Relaxed crystal structures

La2CuSiI (P63/mmc), relaxed in r2SCAN:
{"group": "P6_3/mmc", "cell": {"a": 4.201, "c": 17.605}, "sites": [["La", "4f", "1/3", "2/3", 0.1377], ["Cu", "2b", 0, 0, 0.25], ["Si", "2d", "1/3", "2/3", 0.75], ["I", "2a", 0, 0, 0]]}

La4Cu3Si3I (P-6m2), relaxed in r2SCAN:
{"group": "P-6m2", "cell": {"a": 4.205, "c": 17.319}, "sites": [["La", "2g", 0, 0, 0.1206], ["La", "2g", 0, 0, 0.3573], ["Si", "1c", "1/3", "2/3", 0], ["Cu", "1e", "2/3", "1/3", 0], ["Cu", "2h", "1/3", "2/3", 0.2503], ["Si", "2i", "2/3", "1/3", 0.2463], ["I", "1d", "1/3", "2/3", 0.5]]}

La4Cu3Si3HI (P3m1), relaxed in r2SCAN:
{"group": "P3m1", "cell": {"a": 4.175, "c": 17.64}, "sites": [["La", "1a", 0, 0, 0.119], ["La", "1a", 0, 0, 0.8789], ["La", "1a", 0, 0, 0.3543], ["La", "1a", 0, 0, 0.6387], ["Si", "1b", "1/3", "2/3", 0.0039], ["Cu", "1c", "2/3", "1/3", -0.0005], ["Cu", "1b", "1/3", "2/3", 0.247], ["Cu", "1b", "1/3", "2/3", 0.7544], ["Si", "1c", "2/3", "1/3", 0.2452], ["Si", "1c", "2/3", "1/3", 0.7636], ["I", "1b", "1/3", "2/3", 0.4906], ["H", "1c", "2/3", "1/3", 0.6135]]}

La4IrCu2Si3HI (P3m1), relaxed in r2SCAN:
{"group": "P3m1", "cell": {"a": 4.151, "c": 17.917}, "sites": [["La", "1a", 0, 0, 0.118], ["La", "1a", 0, 0, 0.8795], ["La", "1a", 0, 0, 0.3521], ["La", "1a", 0, 0, 0.635], ["Si", "1b", "1/3", "2/3", 0.0002], ["Ir", "1c", "2/3", "1/3", 0.0021], ["Cu", "1b", "1/3", "2/3", 0.244], ["Cu", "1b", "1/3", "2/3", 0.7511], ["Si", "1c", "2/3", "1/3", 0.2484], ["Si", "1c", "2/3", "1/3", 0.7577], ["I", "1b", "1/3", "2/3", 0.4878], ["H", "1c", "2/3", "1/3", 0.6076]]}

La4IrCu2Si3HBr (P3m1), relaxed in r2SCAN:
{"group": "P3m1", "cell": {"a": 4.134, "c": 17.566}, "sites": [["La", "1a", 0, 0, 0.1218], ["La", "1a", 0, 0, 0.8773], ["La", "1a", 0, 0, 0.361], ["La", "1a", 0, 0, 0.6273], ["Si", "1b", "1/3", "2/3", 0.001], ["Ir", "1c", "2/3", "1/3", 0.0031], ["Cu", "1b", "1/3", "2/3", 0.2504], ["Cu", "1b", "1/3", "2/3", 0.7459], ["Si", "1c", "2/3", "1/3", 0.2551], ["Si", "1c", "2/3", "1/3", 0.7529], ["Br", "1b", "1/3", "2/3", 0.487], ["H", "1c", "2/3", "1/3", 0.5997]]}

La4Cu3Si3Br (P-6m2), relaxed in r2SCAN:
{"group": "P-6m2", "cell": {"a": 4.182, "c": 16.958}, "sites": [["La", "2g", 0, 0, 0.1238], ["La", "2g", 0, 0, 0.3664], ["Si", "1c", "1/3", "2/3", 0], ["Cu", "1e", "2/3", "1/3", 0], ["Cu", "2h", "1/3", "2/3", 0.2558], ["Si", "2i", "2/3", "1/3", 0.2539], ["Br", "1d", "1/3", "2/3", 0.5]]}

La4IrCu2Si3HBr (R3m), relaxed in r2SCAN:
{"group": "R3m", "cell": {"a": 4.13, "c": 52.729}, "sites": [["La", "3a", 0, 0, 0.0408], ["La", "3a", 0, 0, 0.9586], ["La", "3a", 0, 0, 0.1205], ["La", "3a", 0, 0, 0.8752], ["Si", "3a", 0, 0, 0.6667], ["Ir", "3a", 0, 0, 0.334], ["Cu", "3a", 0, 0, 0.7504], ["Cu", "3a", 0, 0, 0.5815], ["Si", "3a", 0, 0, 0.4177], ["Si", "3a", 0, 0, 0.2506], ["Br", "3a", 0, 0, 0.4963], ["H", "3a", 0, 0, 0.1998]]}

La4IrCu2Si3HI (R3m), relaxed in r2SCAN:
{"group": "R3m", "cell": {"a": 4.145, "c": 54.065}, "sites": [["La", "3a", 0, 0, 0.0397], ["La", "3a", 0, 0, 0.9598], ["La", "3a", 0, 0, 0.1173], ["La", "3a", 0, 0, 0.8788], ["Si", "3a", 0, 0, 0.6669], ["Ir", "3a", 0, 0, 0.334], ["Cu", "3a", 0, 0, 0.748], ["Cu", "3a", 0, 0, 0.584], ["Si", "3a", 0, 0, 0.4157], ["Si", "3a", 0, 0, 0.2529], ["I", "3a", 0, 0, 0.4964], ["H", "3a", 0, 0, 0.2034]]}

La4IrCu2Si3HCl (R3m), relaxed in r2SCAN:
{"group": "R3m", "cell": {"a": 4.126, "c": 51.458}, "sites": [["La", "3a", 0, 0, 0.0417], ["La", "3a", 0, 0, 0.9573], ["La", "3a", 0, 0, 0.1237], ["La", "3a", 0, 0, 0.8718], ["Si", "3a", 0, 0, 0.6665], ["Ir", "3a", 0, 0, 0.3337], ["Cu", "3a", 0, 0, 0.7525], ["Cu", "3a", 0, 0, 0.5791], ["Si", "3a", 0, 0, 0.4194], ["Si", "3a", 0, 0, 0.2481], ["Cl", "3a", 0, 0, 0.4962], ["H", "3a", 0, 0, 0.1959]]}

La4IrCu2Si3HCl (R3m), relaxed in r2SCAN:
{"group": "R3m", "cell": {"a": 4.174, "c": 50.081}, "sites": [["La", "3a", 0, 0, 0.0422], ["La", "3a", 0, 0, 0.9568], ["La", "3a", 0, 0, 0.1257], ["La", "3a", 0, 0, 0.8737], ["Ir", "3a", 0, 0, 0.6676], ["Si", "3a", 0, 0, 0.3337], ["Si", "3a", 0, 0, 0.7557], ["Si", "3a", 0, 0, 0.5818], ["Cu", "3a", 0, 0, 0.4204], ["Cu", "3a", 0, 0, 0.2445], ["Cl", "3a", 0, 0, 0.499], ["H", "3a", 0, 0, 0.2079]]}

La4IrCu2Si3HCl (P3m1), relaxed in r2SCAN:
{"group": "P3m1", "cell": {"a": 4.155, "c": 17.032}, "sites": [["La", "1a", 0, 0, 0.125], ["La", "1a", 0, 0, 0.8698], ["La", "1a", 0, 0, 0.3706], ["La", "1a", 0, 0, 0.6248], ["Si", "1b", "1/3", "2/3", -0.001], ["Ir", "1c", "2/3", "1/3", 0.0018], ["Cu", "1b", "1/3", "2/3", 0.2587], ["Cu", "1b", "1/3", "2/3", 0.7359], ["Si", "1c", "2/3", "1/3", 0.2593], ["Si", "1c", "2/3", "1/3", 0.7472], ["Cl", "1c", "2/3", "1/3", 0.4979], ["H", "1b", "1/3", "2/3", 0.6282]]}

La4PtCu2Si3HCl (R3m), relaxed in r2SCAN:
{"group": "R3m", "cell": {"a": 4.205, "c": 49.974}, "sites": [["La", "3a", 0, 0, 0.042], ["La", "3a", 0, 0, 0.9577], ["La", "3a", 0, 0, 0.1249], ["La", "3a", 0, 0, 0.8729], ["Cu", "3a", 0, 0, 0.6672], ["Si", "3a", 0, 0, 0.3357], ["Si", "3a", 0, 0, 0.754], ["Si", "3a", 0, 0, 0.5823], ["Cu", "3a", 0, 0, 0.4197], ["Pt", "3a", 0, 0, 0.2483], ["Cl", "3a", 0, 0, 0.4959], ["H", "3a", 0, 0, 0.1958]]}

La4IrCu2Si3HCl (P3m1), relaxed in PBEsol:
{"group": "P3m1", "cell": {"a": 4.121, "c": 16.618}, "sites": [["La", "1a", 0, 0, 0.125], ["La", "1a", 0, 0, 0.8703], ["La", "1a", 0, 0, 0.3733], ["La", "1a", 0, 0, 0.6211], ["Si", "1b", "1/3", "2/3", -0.0004], ["Ir", "1c", "2/3", "1/3", 0.0011], ["Cu", "1b", "1/3", "2/3", 0.2578], ["Cu", "1b", "1/3", "2/3", 0.7355], ["Si", "1c", "2/3", "1/3", 0.2613], ["Si", "1c", "2/3", "1/3", 0.7459], ["Cl", "1c", "2/3", "1/3", 0.4981], ["H", "1b", "1/3", "2/3", 0.6281]]}

La4PdCu2Si3HCl (R3m), relaxed in PBEsol:
{"group": "R3m", "cell": {"a": 4.211, "c": 47.339}, "sites": [["La", "3a", 0, 0, 0.0422], ["La", "3a", 0, 0, 0.9564], ["La", "3a", 0, 0, 0.1274], ["La", "3a", 0, 0, 0.8697], ["Cu", "3a", 0, 0, 0.6654], ["Si", "3a", 0, 0, 0.3356], ["Si", "3a", 0, 0, 0.7547], ["Si", "3a", 0, 0, 0.5822], ["Cu", "3a", 0, 0, 0.4202], ["Pd", "3a", 0, 0, 0.2423], ["Cl", "3a", 0, 0, 0.4979], ["H", "3a", 0, 0, 0.2021]]}

La4IrCu2Si3HCl (R3m), relaxed in PBEsol:
{"group": "R3m", "cell": {"a": 4.146, "c": 48.472}, "sites": [["La", "3a", 0, 0, 0.0424], ["La", "3a", 0, 0, 0.956], ["La", "3a", 0, 0, 0.1272], ["La", "3a", 0, 0, 0.871], ["Ir", "3a", 0, 0, 0.6668], ["Si", "3a", 0, 0, 0.3332], ["Si", "3a", 0, 0, 0.7559], ["Si", "3a", 0, 0, 0.5802], ["Cu", "3a", 0, 0, 0.4204], ["Cu", "3a", 0, 0, 0.243], ["Cl", "3a", 0, 0, 0.4987], ["H", "3a", 0, 0, 0.2066]]}

La4PdCu2Si3HCl (R3m), relaxed in r2SCAN:
{"group": "R3m", "cell": {"a": 4.203, "c": 50.104}, "sites": [["La", "3a", 0, 0, 0.042], ["La", "3a", 0, 0, 0.9577], ["La", "3a", 0, 0, 0.1245], ["La", "3a", 0, 0, 0.873], ["Cu", "3a", 0, 0, 0.6667], ["Si", "3a", 0, 0, 0.3346], ["Cu", "3a", 0, 0, 0.7539], ["Si", "3a", 0, 0, 0.583], ["Si", "3a", 0, 0, 0.4188], ["Pd", "3a", 0, 0, 0.2468], ["Cl", "3a", 0, 0, 0.4975], ["H", "3a", 0, 0, 0.1998]]}

La4PdCu2Si3HCl (R3m), relaxed in r2SCAN:
{"group": "R3m", "cell": {"a": 4.224, "c": 49.334}, "sites": [["La", "3a", 0, 0, 0.0422], ["La", "3a", 0, 0, 0.9567], ["La", "3a", 0, 0, 0.1257], ["La", "3a", 0, 0, 0.8733], ["Pd", "3a", 0, 0, 0.6657], ["Si", "3a", 0, 0, 0.3349], ["Si", "3a", 0, 0, 0.755], ["Si", "3a", 0, 0, 0.5821], ["Cu", "3a", 0, 0, 0.4205], ["Cu", "3a", 0, 0, 0.2437], ["Cl", "3a", 0, 0, 0.4991], ["H", "3a", 0, 0, 0.2075]]}

La4PdCu2Si3HCl (R3m), relaxed in r2SCAN:
{"group": "R3m", "cell": {"a": 4.26, "c": 48.591}, "sites": [["La", "3a", 0, 0, 0.0421], ["La", "3a", 0, 0, 0.9574], ["La", "3a", 0, 0, 0.1251], ["La", "3a", 0, 0, 0.8741], ["Cu", "3a", 0, 0, 0.6645], ["Si", "3a", 0, 0, 0.335], ["Cu", "3a", 0, 0, 0.5831], ["Si", "3a", 0, 0, 0.2427], ["Pd", "3a", 0, 0, 0.419], ["Si", "3a", 0, 0, 0.755], ["Cl", "3a", 0, 0, 0.5002], ["H", "3a", 0, 0, 0.6191]]}
